Relaxed crystal structures

KHgPb (P63/mmc), relaxed in r2SCAN:
{"group": "P6_3/mmc", "cell": {"a": 5.261, "c": 7.844}, "sites": [["K", "2a", 0, 0, 0], ["Hg", "2c", "1/3", "2/3", 0.25], ["Pb", "2d", "1/3", "2/3", 0.75]]}

BaAuPb (P63/mmc), relaxed in r2SCAN:
{"group": "P6_3/mmc", "cell": {"a": 4.933, "c": 9.38}, "sites": [["Ba", "2a", 0, 0, 0], ["Au", "2c", "1/3", "2/3", 0.25], ["Pb", "2d", "1/3", "2/3", 0.75]]}

BaAuPb (P-6m2), relaxed in r2SCAN:
{"group": "P-6m2", "cell": {"a": 5.062, "c": 4.281}, "sites": [["Ba", "1a", 0, 0, 0], ["Au", "1d", "1/3", "2/3", 0.5], ["Pb", "1f", "2/3", "1/3", 0.5]]}

BaAuPb (P-6m2), relaxed in r2SCAN:
{"group": "P-6m2", "cell": {"a": 5.093, "c": 8.381}, "sites": [["Ba", "1a", 0, 0, 0], ["Ba", "1b", 0, 0, 0.5], ["Au", "2h", "1/3", "2/3", 0.2489], ["Pb", "2i", "2/3", "1/3", 0.2262]]}

BaAuPb (P63/mmc), relaxed in r2SCAN:
{"group": "P6_3/mmc", "cell": {"a": 5.101, "c": 16.672}, "sites": [["Ba", "2a", 0, 0, 0], ["Ba", "2b", 0, 0, 0.25], ["Au", "4f", "1/3", "2/3", 0.1248], ["Pb", "4f", "1/3", "2/3", 0.6389]]}
